Relaxed structures: TiPt2Al4

In TiPt2Al4, every Pt atom was replaced by Cu or Ag. Each began in the structure of TiPt2Al4, and the atoms and the lattice relaxed within its symmetry.

TiCu2Al4 (R-3m), relaxed in PBEsol (VASP):
{"group": "R-3m", "cell": {"a": 4.152, "c": 20.843}, "sites": [["Al", "6c", 0, 0, 0.1306], ["Al", "6c", 0, 0, 0.3895], ["Cu", "6c", 0, 0, 0.2512], ["Ti", "3a", 0, 0, 0]]}

TiAg2Al4 (R-3m), relaxed in PBEsol (VASP):
{"group": "R-3m", "cell": {"a": 4.35, "c": 21.589}, "sites": [["Ag", "6c", 0, 0, 0.2494], ["Al", "6c", 0, 0, 0.1286], ["Al", "6c", 0, 0, 0.3836], ["Ti", "3a", 0, 0, 0]]}

TiCu2Al4 (R-3m), held on the lattice of TiPt2Al4, relaxed in r2SCAN (VASP):
{"group": "R-3m", "cell": {"a": 4.276, "c": 20.882}, "sites": [["Al", "6c", 0, 0, 0.1303], ["Al", "6c", 0, 0, 0.388], ["Cu", "6c", 0, 0, 0.2512], ["Ti", "3a", 0, 0, 0]]}

TiCu2Al4 (R-3m), held on the lattice of TiPt2Al4, relaxed in PBEsol (VASP):
{"group": "R-3m", "cell": {"a": 4.273, "c": 20.727}, "sites": [["Al", "6c", 0, 0, 0.1303], ["Al", "6c", 0, 0, 0.3879], ["Cu", "6c", 0, 0, 0.2521], ["Ti", "3a", 0, 0, 0]]}
